Relaxed structures from a DFT study of interstitial H in amorphous InGaZnO4 of low density (4.75 g/cm³)

They can include metastable forms and reference structures, such as a clean host or a free molecule. Learned potentials proposed many of the starting structures, and made any amorphous part.

A periodic cell (Ga24HIn24O96Zn24, charge +1), relaxed in HSE06:
169
Lattice="13.9776 0 0 0 13.9776 0 0 0 13.9776" pbc="T T T"
In 5.821 4.046 0.011
O 13.161 10.213 0.116
O 2.118 1.369 0.192
In 0.529 4.462 0.209
O 13.198 0.428 0.343
Zn 3.931 0.57 0.32
O 12.737 3.136 0.288
O 10.54 12.63 0.273
O 2.304 5.765 0.469
O 10.221 9.633 0.543
O 10.649 5.404 0.661
Ga 8.784 5.52 0.943
Ga 10.702 7.37 0.936
O 8.823 7.374 0.97
O 7.593 11.416 1.085
In 11.665 11.082 1.179
In 5.207 7.45 1.344
O 6.284 9.153 1.41
In 8.33 9.386 1.428
Zn 10.828 3.626 1.513
Ga 12.869 1.777 1.616
Ga 2.018 7.029 1.739
O 3.354 8.32 1.676
In 0.894 12.16 1.73
O 0.285 7.661 1.812
O 4.259 11.408 1.862
O 4.709 0.72 1.991
O 5.785 3.628 2.04
Ga 6.013 10.946 1.971
Zn 1.87 1.357 2.243
O 0.278 4.746 2.231
O 1.382 10.252 2.26
O 12.909 12.413 2.29
O 2.896 2.99 2.522
Ga 3.162 10.012 2.493
O 2.121 13.493 2.543
O 11.412 7.274 2.582
O 8.672 4.838 2.658
Ga 4.657 2.379 2.823
O 11.543 2.416 2.771
O 0.146 1.846 2.876
Zn 3.937 13.171 3.001
O 5.537 6.405 3.094
O 11.977 10.033 3.054
In 13.15 6.246 3.194
Ga 1.784 4.216 3.291
Zn 6.791 4.722 3.279
O 2.362 6.094 3.304
Zn 0.048 9.273 3.372
O 9.002 9.591 3.374
O 6.256 10.864 3.814
Ga 12.591 11.613 3.918
Ga 4.008 6.037 4.142
In 10.824 8.614 4.103
In 9.944 5.07 4.329
O 3.547 9.887 4.255
O 12.031 4.935 4.427
In 13.029 2.676 4.531
O 5.11 2.159 4.552
O 13.39 7.773 4.609
Ga 7.757 10.199 4.598
O 0.025 10.854 4.719
O 11.229 12.463 4.712
O 0.806 3.834 4.788
O 3.546 4.466 4.933
O 4.224 13.046 4.864
O 9.852 6.984 5.016
Zn 6.292 7.134 5.129
O 6.614 5.154 5.191
In 4.737 11.162 5.365
O 4.423 7.118 5.52
O 9.112 3.734 5.626
Zn 3.299 8.579 5.628
O 7.297 8.689 5.612
O 8.289 11.65 5.612
Zn 4.937 0.615 5.699
Zn 5.166 3.701 5.651
Zn 11.771 13.926 5.658
O 13.263 0.999 5.83
Zn 10.156 11.419 5.879
O 10.442 9.482 6.024
Zn 1.992 4.503 6.091
O 6.82 0.505 6.225
O 11.882 3.129 6.392
Zn 12.308 4.983 6.465
Zn 0.427 10.485 6.466
In 13.941 7.553 6.635
In 8.973 8.005 6.598
O 1.653 8.713 6.581
Zn 10.013 2.462 6.724
Ga 7.367 12.808 6.709
In 7.651 4.453 6.924
O 0.244 5.537 6.974
O 5.907 11.753 7.039
O 4.053 9.806 7.061
O 10.661 0.645 7.163
O 5.857 3.522 7.504
O 13.123 9.211 7.532
O 8.416 6.214 7.607
O 4.49 1.293 7.683
O 10.642 11.764 7.717
In 12.597 1.67 7.807
O 2.588 4.412 7.903
O 1.403 11.09 7.984
In 6.77 1.441 8.076
O 11.601 5.83 8.074
Ga 2.544 9.553 8.136
O 8.464 2.806 8.211
In 11.216 9.795 8.18
Zn 3.987 3.191 8.265
O 8.116 13.477 8.268
Zn 4.933 11.011 8.385
Ga 9.925 13.335 8.36
Ga 0.879 4.534 8.509
O 9.892 8.212 8.518
O 0.236 2.793 8.651
Ga 9.923 6.346 8.681
O 13.398 0.128 9.04
O 11.221 2.776 9.184
Ga 4.115 0.753 9.418
O 1.566 8.66 9.418
Zn 0.038 9.884 9.39
O 2.637 13.653 9.371
Ga 2.143 11.923 9.503
O 3.565 10.747 9.586
In 1.108 1.171 9.693
Ga 9.495 3.256 9.7
In 12.065 4.569 9.781
O 12.259 10.543 9.812
O 0.019 5.346 9.889
O 5.89 0.806 9.951
O 3.119 2.247 9.992
O 9.827 5.075 9.994
In 12.481 12.594 10.148
O 10.533 13.447 10.061
O 0.699 11.596 10.552
O 8.868 2.417 11.208
Zn 2.042 8.16 11.165
Zn 9.593 0.486 11.394
Zn 0.966 5.498 11.532
O 2.701 6.453 11.602
O 1.132 1.03 11.716
O 11.782 4.214 11.827
In 6.351 0.753 11.984
In 2.827 2.353 12.189
O 12.707 12.495 12.206
O 11.29 1.028 12.294
O 0.955 9.075 12.419
O 4.352 0.722 12.479
O 1.391 3.848 12.456
In 0.296 11.071 12.524
O 8.091 13.699 12.453
O 4.146 3.887 12.801
Ga 11.544 2.734 12.857
Ga 8.475 3.072 12.925
Zn 11.822 5.768 12.911
Ga 3.476 5.608 13.02
O 13.767 6.124 13.083
O 6.818 2.357 13.177
Ga 0.866 0.283 13.337
Ga 11.815 13.602 13.329
O 11.597 7.662 13.367
O 7.828 4.723 13.617
H 10.409 9.397 13.601
O 1.286 12.498 13.685
O 5.12 6.125 13.812
In 13.64 8.176 13.77
O 9.981 2.82 13.901
Zn 8.587 12.645 13.963

A periodic cell (Ga24HIn24O96Zn24, charge -1), relaxed in r2SCAN:
169
Lattice="13.9776 0 0 0 13.9776 0 0 0 13.9776" pbc="T T T"
O 10 2.799 0.048
O 2.147 1.365 0.1
Zn 3.958 0.535 0.189
In 0.557 4.378 0.157
O 13.337 10.335 0.205
O 10.542 12.626 0.218
O 13.264 0.328 0.288
O 12.812 3.05 0.353
O 2.354 5.688 0.463
O 10.754 5.367 0.74
O 10.224 9.627 0.747
Ga 8.915 5.546 0.913
O 8.784 7.39 0.892
Ga 10.632 7.779 0.885
O 7.6 11.447 1.112
In 11.627 11.038 1.171
In 5.28 7.41 1.397
In 0.836 12.02 1.521
Ga 12.89 1.617 1.621
O 3.375 8.24 1.614
O 6.318 9.141 1.6
In 8.38 9.415 1.581
Ga 2.023 6.939 1.747
Zn 10.963 3.679 1.784
O 0.303 7.666 1.808
O 4.612 0.608 1.906
O 4.277 11.363 1.902
O 5.704 3.522 1.967
Ga 6.051 10.975 2.036
O 0.314 4.864 2.14
Zn 1.828 1.303 2.154
O 12.899 12.425 2.245
O 1.46 10.207 2.26
O 2.825 2.98 2.429
O 1.998 13.421 2.414
Ga 3.226 9.913 2.484
O 8.598 4.856 2.604
O 11.223 7.354 2.589
O 11.492 2.057 2.729
Ga 4.551 2.285 2.715
O 0.189 1.993 2.832
In 12.951 6.224 3.015
Zn 3.791 13.113 2.979
O 5.616 6.312 3.142
O 12.09 10.023 3.105
Ga 1.711 4.195 3.217
Zn 6.774 4.597 3.181
O 2.449 6.04 3.317
Zn 0.082 9.242 3.297
O 11.676 4.638 3.612
O 9.069 9.474 3.564
O 6.39 10.959 3.863
Ga 12.7 11.631 3.89
Ga 4.081 5.921 4.189
O 3.753 9.64 4.201
In 11.042 8.588 4.269
In 12.834 2.867 4.41
In 9.723 5.236 4.356
O 4.764 1.881 4.457
O 13.308 7.749 4.51
O 0.671 4.008 4.713
Ga 7.88 10.277 4.723
O 0.159 10.86 4.657
H 6.458 4.219 4.759
O 11.38 12.462 4.787
O 4.077 12.892 4.847
O 3.565 4.377 4.998
Zn 6.406 7.389 4.981
O 7.935 6.248 5.263
In 4.803 11.053 5.318
Zn 5.178 3.395 5.474
O 8.959 3.689 5.542
O 4.618 7.013 5.542
Zn 11.804 0.06 5.585
O 10.696 6.71 5.575
O 8.419 11.826 5.591
Zn 4.795 0.441 5.72
Zn 3.398 8.424 5.652
O 13.152 1.274 5.786
O 7.314 8.91 5.817
Zn 10.256 11.44 5.924
Zn 1.907 4.466 6.02
O 10.398 9.474 6.086
O 6.706 0.539 6.168
O 11.742 3.467 6.349
Zn 0.44 10.507 6.415
In 13.921 7.58 6.536
O 1.707 8.663 6.508
In 8.958 7.772 6.572
Zn 9.934 2.56 6.677
Zn 11.858 5.341 6.688
Ga 7.382 12.889 6.664
In 7.608 4.645 6.802
O 0.006 5.585 6.971
O 4.115 9.75 7.036
O 5.942 11.786 6.989
O 10.645 0.763 7.096
O 5.846 3.591 7.34
O 13.132 9.266 7.456
O 4.424 1.386 7.582
In 12.504 1.888 7.761
O 2.496 4.514 7.82
O 10.713 11.837 7.76
O 8.337 6.194 7.928
O 1.472 11.109 7.875
In 6.78 1.562 7.986
Zn 3.91 3.275 8.084
Ga 2.57 9.556 8.065
O 8.449 2.91 8.21
In 11.174 9.766 8.182
O 8.129 13.602 8.204
Zn 4.942 11.062 8.319
Ga 9.94 13.436 8.301
Ga 0.77 4.642 8.446
O 11.53 6.022 8.457
O 0.204 2.876 8.597
O 9.777 8.278 8.577
O 13.347 0.214 8.912
Ga 9.803 6.449 8.998
O 11.194 2.888 9.219
Ga 4.102 0.842 9.336
Zn 0.039 9.883 9.331
O 2.64 13.708 9.253
O 1.578 8.685 9.355
Ga 2.163 11.971 9.402
O 3.585 10.791 9.522
In 1.073 1.223 9.593
Ga 9.44 3.325 9.736
O 12.275 10.534 9.781
O 5.884 0.901 9.853
O 3.088 2.322 9.891
O 0.034 5.408 9.918
In 12.04 4.649 9.975
In 12.466 12.628 10.007
O 10.538 13.54 10.01
O 9.748 5.095 10.254
O 0.69 11.647 10.413
Zn 2.013 8.137 11.097
O 8.839 2.403 11.228
Zn 9.624 0.525 11.391
Zn 1 5.537 11.536
O 1.159 1.016 11.617
O 2.747 6.493 11.602
In 6.415 0.805 11.889
O 11.87 4.218 11.981
In 2.854 2.372 12.1
O 12.677 12.499 12.087
O 11.308 1.056 12.304
O 0.879 9.089 12.278
O 4.383 0.741 12.358
O 1.403 3.836 12.365
In 0.248 11.09 12.387
O 8.114 13.674 12.399
O 4.193 3.912 12.713
Ga 11.54 2.736 12.991
Ga 8.534 3.054 12.993
Ga 3.522 5.625 13.016
Zn 11.868 5.758 13.122
O 13.85 6.128 13.098
Ga 0.907 0.266 13.241
O 6.857 2.322 13.203
Ga 11.822 13.578 13.276
O 11.703 7.67 13.41
O 1.364 12.472 13.513
O 7.886 4.716 13.619
O 5.17 6.127 13.815
In 13.694 8.21 13.765
In 5.868 4.046 13.941
Zn 8.598 12.613 13.923

A periodic cell (Ga24HIn24O96Zn24, charge -1), relaxed in HSE06:
169
Lattice="13.9776 0 0 0 13.9776 0 0 0 13.9776" pbc="T T T"
O 2.189 1.329 0.069
O 9.994 2.82 0.076
In 0.516 4.47 0.077
Zn 3.993 0.485 0.15
O 13.297 10.315 0.167
O 10.555 12.623 0.223
O 13.3 0.385 0.324
O 12.818 3.108 0.301
O 2.314 5.727 0.416
O 10.756 5.388 0.728
O 10.193 9.641 0.759
Ga 8.922 5.558 0.911
O 8.784 7.396 0.883
Ga 10.624 7.801 0.878
O 7.572 11.425 1.123
In 11.624 11.021 1.155
In 5.245 7.387 1.399
Ga 12.987 1.746 1.594
O 6.297 9.11 1.578
In 8.355 9.401 1.585
In 0.842 12.043 1.559
O 3.352 8.188 1.723
Zn 10.948 3.707 1.809
Ga 1.991 6.869 1.8
O 0.295 7.665 1.8
O 4.596 0.562 1.885
O 5.762 3.441 1.901
O 4.255 11.33 1.904
Ga 6.024 10.935 2.04
Zn 1.914 1.278 2.104
O 0.256 4.93 2.069
O 1.431 10.211 2.237
O 12.894 12.396 2.23
O 2.888 2.958 2.449
Ga 3.187 9.899 2.502
O 1.97 13.422 2.496
O 8.636 4.854 2.603
O 11.207 7.379 2.583
O 11.612 2.102 2.747
O 0.339 2.219 2.727
Ga 4.601 2.245 2.691
In 12.917 6.253 3.013
Zn 3.787 13.088 2.996
Ga 1.519 3.994 3.096
Zn 6.786 4.549 3.12
O 5.589 6.202 3.062
O 12.055 10.029 3.104
O 2.415 5.891 3.308
Zn 0.049 9.254 3.286
O 11.652 4.669 3.635
O 9.023 9.455 3.567
O 6.34 10.891 3.873
Ga 12.668 11.632 3.884
Ga 4.067 5.849 4.122
O 3.635 9.739 4.248
In 11.005 8.599 4.26
O 4.869 1.843 4.419
In 9.689 5.249 4.384
In 12.79 2.915 4.47
O 13.286 7.755 4.507
O 0.653 3.993 4.711
H 6.631 4.141 4.722
Ga 7.845 10.26 4.734
O 0.118 10.866 4.664
O 11.356 12.463 4.781
O 4.082 12.899 4.869
O 3.734 4.358 5.089
Zn 6.385 7.375 5.073
O 7.911 6.244 5.31
In 4.777 11.066 5.347
Zn 5.338 3.352 5.423
O 4.565 7.053 5.404
Zn 11.742 0.069 5.586
O 9 3.724 5.615
O 10.66 6.722 5.576
Zn 3.356 8.442 5.636
O 8.382 11.822 5.576
Zn 4.792 0.455 5.736
O 13.113 1.272 5.751
Zn 2.015 4.389 5.909
O 7.325 8.903 5.86
Zn 10.22 11.432 5.907
O 10.393 9.468 6.079
O 6.7 0.52 6.222
O 11.757 3.471 6.383
Zn 0.451 10.516 6.417
In 13.902 7.601 6.525
O 1.682 8.668 6.529
In 8.966 7.785 6.598
Zn 11.839 5.362 6.709
Ga 7.373 12.866 6.697
Zn 9.956 2.586 6.767
In 7.635 4.661 6.856
O 13.907 5.621 6.959
O 5.938 11.757 7.01
O 10.659 0.758 7.138
O 4.107 9.718 7.06
O 5.902 3.573 7.34
O 13.118 9.275 7.461
O 4.406 1.414 7.583
O 10.664 11.816 7.745
In 12.526 1.863 7.761
O 2.473 4.5 7.751
O 1.474 11.107 7.899
In 6.796 1.567 8.004
Zn 3.927 3.307 8.019
O 8.318 6.233 7.963
Ga 2.562 9.547 8.084
In 11.174 9.79 8.192
O 8.142 13.581 8.22
O 8.458 2.904 8.258
Ga 0.745 4.617 8.35
Zn 4.978 10.981 8.349
Ga 9.947 13.414 8.329
O 0.242 2.832 8.521
O 11.488 6.032 8.483
O 9.784 8.306 8.596
O 13.359 0.216 8.942
Ga 9.779 6.478 9.038
O 11.199 2.913 9.202
Ga 4.101 0.867 9.332
Zn 0.045 9.914 9.321
O 2.655 13.706 9.264
O 1.576 8.696 9.379
Ga 2.184 11.968 9.424
O 3.595 10.782 9.545
In 1.094 1.225 9.592
O 5.888 0.912 9.843
Ga 9.455 3.338 9.77
O 12.283 10.583 9.771
O 3.079 2.319 9.907
O 0.035 5.331 9.862
In 12.034 4.663 9.965
O 10.557 13.523 10.032
In 12.494 12.654 10.065
O 9.717 5.112 10.274
O 0.719 11.647 10.448
Zn 2.054 8.18 11.124
O 8.896 2.407 11.262
Zn 9.637 0.507 11.42
Zn 1.032 5.529 11.451
O 1.152 1.029 11.615
O 2.761 6.498 11.568
In 6.424 0.797 11.873
O 11.823 4.236 11.961
In 2.855 2.372 12.097
O 12.744 12.56 12.134
O 4.406 0.728 12.328
O 0.947 9.116 12.339
O 11.3 1.061 12.359
O 1.423 3.854 12.353
In 0.28 11.096 12.419
O 8.101 13.662 12.408
O 4.185 3.912 12.707
Ga 11.512 2.763 12.989
Ga 8.534 3.062 13.007
Ga 3.507 5.625 12.995
O 13.827 6.169 12.989
O 6.852 2.343 13.145
Zn 11.837 5.793 13.087
Ga 0.911 0.262 13.229
Ga 11.85 13.603 13.334
O 11.709 7.697 13.42
O 7.881 4.718 13.634
O 1.364 12.479 13.557
O 5.146 6.128 13.802
In 13.708 8.211 13.757
In 5.861 4.053 13.909
Zn 8.597 12.593 13.938

A periodic cell (Ga24HIn24O96Zn24, charge -1), relaxed in r2SCAN:
169
Lattice="13.9776 0 0 0 13.9776 0 0 0 13.9776" pbc="T T T"
In 5.877 4.14 0.045
O 13.161 10.233 0.129
O 2.095 1.432 0.174
O 12.838 3.023 0.234
In 0.549 4.415 0.206
O 10.466 12.662 0.229
O 13.195 0.353 0.341
Zn 3.933 0.671 0.317
O 2.284 5.754 0.551
O 10.774 5.213 0.665
O 10.123 9.633 0.689
Ga 10.634 7.828 0.82
Ga 8.978 5.531 0.899
O 8.818 7.347 0.969
In 11.549 11.042 1.115
O 7.472 11.451 1.08
In 8.233 9.415 1.431
O 6.178 9.107 1.487
Ga 12.852 1.742 1.605
Zn 10.593 3.493 1.628
O 3.257 8.397 1.614
In 0.77 12.221 1.678
Ga 1.961 7.088 1.764
In 5.155 7.268 1.779
O 0.203 7.698 1.768
O 4.182 11.449 1.879
O 4.651 0.815 2.009
Ga 5.914 10.899 1.984
O 5.819 3.708 2.103
Zn 1.864 1.417 2.223
O 0.185 4.671 2.228
O 1.275 10.317 2.241
O 12.777 12.428 2.255
O 2.843 3.082 2.484
O 11.303 7.291 2.459
Ga 3.056 10.043 2.463
O 2.07 13.531 2.462
O 8.909 4.584 2.566
O 11.519 2.324 2.785
Ga 4.603 2.49 2.834
H 7.863 7.105 2.814
O 0.118 1.748 2.887
In 13.057 6.271 3.049
O 11.947 10.023 3.046
Zn 3.872 13.205 2.956
O 6.997 6.74 3.05
Ga 1.715 4.286 3.319
Zn 7.019 4.657 3.277
Zn 13.932 9.299 3.297
O 2.058 6.223 3.422
O 8.902 9.518 3.436
O 6.183 10.858 3.844
Ga 3.935 6.119 3.863
Ga 12.51 11.616 3.885
In 10.808 8.578 4.07
In 10.012 5.022 4.324
O 3.396 9.943 4.251
O 12.089 4.941 4.423
In 13.018 2.644 4.509
O 13.213 7.814 4.541
O 4.998 2.228 4.577
Ga 7.674 10.164 4.639
O 13.939 10.891 4.704
O 11.144 12.466 4.699
O 0.814 3.738 4.821
O 3.47 4.599 4.838
O 4.168 13.103 4.821
O 9.804 6.943 4.984
Zn 6.386 7.118 4.979
O 6.589 5.094 5.144
O 4.505 7.148 5.286
In 4.64 11.194 5.33
O 9.079 3.67 5.56
Zn 5.072 3.835 5.597
Zn 3.323 8.534 5.561
O 8.236 11.634 5.629
Zn 11.772 13.888 5.647
Zn 4.904 0.652 5.665
O 7.236 8.704 5.727
O 13.243 0.97 5.853
Zn 10.106 11.388 5.865
O 10.433 9.461 6.025
Zn 1.972 4.615 6.051
O 6.803 0.538 6.162
O 11.838 3.126 6.367
Zn 12.348 4.964 6.449
Zn 0.401 10.498 6.426
In 13.9 7.562 6.517
O 1.657 8.681 6.51
In 8.954 7.977 6.593
Zn 9.975 2.424 6.676
Ga 7.314 12.831 6.67
In 7.63 4.42 6.875
O 0.271 5.55 6.938
O 4.046 9.78 7.03
O 5.805 11.843 7.009
O 10.622 0.631 7.138
O 5.813 3.524 7.467
O 13.139 9.208 7.507
O 8.442 6.156 7.585
O 4.468 1.27 7.656
O 10.614 11.759 7.7
In 12.554 1.676 7.804
O 2.594 4.433 7.871
O 1.406 11.081 7.926
In 6.742 1.451 8.044
O 11.644 5.78 8.07
Ga 2.518 9.523 8.072
In 11.212 9.771 8.139
O 8.461 2.795 8.191
Zn 3.957 3.168 8.185
O 8.064 13.483 8.244
Zn 4.86 11.06 8.341
Ga 9.878 13.329 8.335
Ga 0.889 4.561 8.5
O 9.912 8.161 8.505
O 0.193 2.836 8.655
Ga 9.956 6.294 8.655
O 13.386 0.131 9.016
O 11.223 2.741 9.208
O 2.615 13.654 9.341
Ga 4.096 0.753 9.405
O 1.565 8.645 9.388
Zn 0.025 9.847 9.392
Ga 2.113 11.92 9.46
O 3.538 10.746 9.567
In 1.089 1.195 9.678
Ga 9.493 3.232 9.696
In 12.102 4.537 9.826
O 12.249 10.522 9.777
O 5.87 0.829 9.939
O 0.054 5.383 9.893
O 3.104 2.264 9.953
O 9.84 5.046 9.988
O 10.495 13.445 10.035
In 12.454 12.586 10.112
O 0.662 11.603 10.503
Zn 2.037 8.146 11.141
O 8.829 2.396 11.2
Zn 9.599 0.486 11.401
Zn 1 5.539 11.549
O 1.145 1.036 11.695
O 2.739 6.496 11.683
O 11.782 4.188 11.856
In 6.353 0.801 11.978
O 11.334 1.016 12.222
In 2.844 2.409 12.172
O 12.643 12.459 12.174
O 0.88 9.081 12.312
O 1.376 3.851 12.4
O 8.08 13.707 12.438
O 4.337 0.763 12.469
In 0.253 11.081 12.5
Ga 11.562 2.705 12.889
O 4.155 3.945 12.856
Ga 8.496 3.038 12.954
Ga 3.522 5.692 13.144
Zn 11.83 5.697 13.053
O 13.796 6.1 13.082
O 6.807 2.379 13.22
Ga 0.864 0.311 13.322
O 11.609 7.612 13.301
Ga 11.784 13.59 13.306
O 7.924 4.707 13.632
O 1.283 12.515 13.634
In 13.602 8.173 13.707
O 9.981 2.635 13.923
O 5.149 6.179 13.959
Zn 8.523 12.62 13.953

A periodic cell (Ga24HIn24O96Zn24, charge -1), relaxed in HSE06:
169
Lattice="13.9776 0 0 0 13.9776 0 0 0 13.9776" pbc="T T T"
In 5.87 4.142 0.032
O 13.138 10.214 0.099
O 2.109 1.4 0.174
O 12.831 3.037 0.221
In 0.528 4.447 0.199
O 10.48 12.641 0.223
O 13.192 0.373 0.341
Zn 3.933 0.632 0.317
O 2.272 5.767 0.529
O 10.764 5.217 0.669
O 10.117 9.628 0.704
Ga 10.632 7.825 0.822
Ga 8.976 5.53 0.901
O 8.82 7.346 0.976
In 11.557 11.024 1.11
O 7.455 11.436 1.062
In 8.222 9.414 1.411
O 6.177 9.095 1.479
Ga 12.855 1.769 1.596
Zn 10.563 3.482 1.641
O 3.25 8.397 1.635
O 0.201 7.684 1.741
In 0.785 12.215 1.7
Ga 1.956 7.085 1.758
In 5.144 7.257 1.76
O 4.178 11.437 1.885
O 4.648 0.806 2.011
Ga 5.906 10.883 1.977
O 5.82 3.692 2.079
Zn 1.868 1.411 2.223
O 0.176 4.695 2.214
O 12.79 12.397 2.241
O 1.274 10.318 2.263
O 2.845 3.077 2.5
O 11.311 7.315 2.463
Ga 3.054 10.038 2.483
O 2.065 13.525 2.485
O 8.922 4.587 2.578
O 11.532 2.328 2.787
Ga 4.607 2.483 2.828
H 7.851 7.086 2.762
O 0.124 1.777 2.87
O 6.993 6.726 3.019
Zn 3.872 13.201 2.971
In 13.053 6.284 3.057
O 11.935 10.024 3.056
Ga 1.697 4.282 3.3
Zn 7.013 4.65 3.258
Zn 13.929 9.304 3.323
O 2.065 6.202 3.402
O 8.876 9.543 3.413
Ga 3.934 6.11 3.847
O 6.168 10.855 3.838
Ga 12.504 11.618 3.882
In 10.747 8.602 4.036
In 10.002 5.046 4.34
O 3.394 9.966 4.272
O 12.064 4.978 4.427
In 13.039 2.615 4.516
O 13.291 7.795 4.537
O 5.012 2.235 4.566
Ga 7.661 10.177 4.632
O 13.922 10.906 4.72
O 11.142 12.468 4.689
O 0.805 3.748 4.809
O 3.484 4.609 4.848
O 4.17 13.103 4.84
O 9.775 6.968 4.965
Zn 6.396 7.117 4.952
O 6.615 5.089 5.136
O 4.515 7.158 5.248
In 4.646 11.204 5.339
O 9.119 3.717 5.619
Zn 5.088 3.842 5.588
Zn 3.347 8.543 5.574
O 8.224 11.652 5.609
Zn 4.901 0.667 5.668
O 7.25 8.707 5.711
Zn 11.726 13.897 5.659
O 13.236 0.943 5.841
Zn 10.091 11.391 5.849
Zn 1.979 4.605 6.042
O 10.428 9.463 6.002
O 6.791 0.537 6.191
O 11.887 3.112 6.359
Zn 12.35 4.963 6.446
Zn 0.423 10.499 6.431
In 13.934 7.566 6.51
O 1.677 8.682 6.527
In 8.955 7.99 6.586
Zn 10.014 2.466 6.741
Ga 7.311 12.83 6.679
In 7.628 4.439 6.885
O 0.262 5.559 6.946
O 4.059 9.768 7.05
O 5.817 11.822 7.011
O 10.634 0.638 7.166
O 5.819 3.542 7.469
O 13.143 9.195 7.495
O 8.429 6.181 7.585
O 4.47 1.293 7.677
O 10.592 11.748 7.687
In 12.587 1.66 7.794
O 2.581 4.427 7.87
O 1.424 11.077 7.945
In 6.733 1.465 8.049
O 11.615 5.773 8.071
Ga 2.533 9.52 8.087
In 11.224 9.777 8.118
O 8.438 2.808 8.209
Zn 3.965 3.191 8.221
O 8.073 13.479 8.241
Ga 9.881 13.318 8.341
Zn 4.908 11.006 8.358
Ga 0.875 4.532 8.485
O 9.917 8.18 8.487
O 0.234 2.785 8.623
Ga 9.939 6.313 8.654
O 13.384 0.129 9.041
O 11.204 2.776 9.155
Ga 4.098 0.761 9.415
O 1.583 8.652 9.402
Zn 0.041 9.862 9.378
O 2.626 13.649 9.36
Ga 2.138 11.91 9.483
O 3.566 10.749 9.584
In 1.097 1.175 9.693
Ga 9.481 3.25 9.7
O 12.261 10.544 9.741
In 12.064 4.554 9.822
O 5.875 0.832 9.941
O 0.034 5.318 9.888
O 3.109 2.258 9.979
O 9.814 5.065 9.986
O 10.496 13.428 10.04
In 12.451 12.587 10.126
O 0.688 11.587 10.523
O 8.85 2.407 11.205
Zn 2.061 8.163 11.161
Zn 9.594 0.479 11.404
Zn 0.997 5.511 11.535
O 1.149 1.035 11.705
O 2.73 6.483 11.669
O 11.744 4.181 11.843
In 6.349 0.799 11.976
O 11.314 1.011 12.249
In 2.843 2.399 12.188
O 12.667 12.473 12.174
O 0.899 9.082 12.341
O 1.391 3.847 12.432
O 8.062 13.704 12.437
O 4.349 0.754 12.473
In 0.262 11.075 12.511
Ga 11.544 2.708 12.893
Ga 8.489 3.049 12.947
O 4.155 3.937 12.853
Zn 11.807 5.695 13.046
Ga 3.511 5.678 13.129
O 13.776 6.096 13.053
O 6.799 2.396 13.183
Ga 0.86 0.303 13.327
O 11.605 7.613 13.305
Ga 11.793 13.585 13.314
O 7.915 4.708 13.643
In 13.597 8.164 13.697
O 1.264 12.507 13.656
O 9.964 2.646 13.925
O 5.136 6.172 13.944
Zn 8.529 12.612 13.949
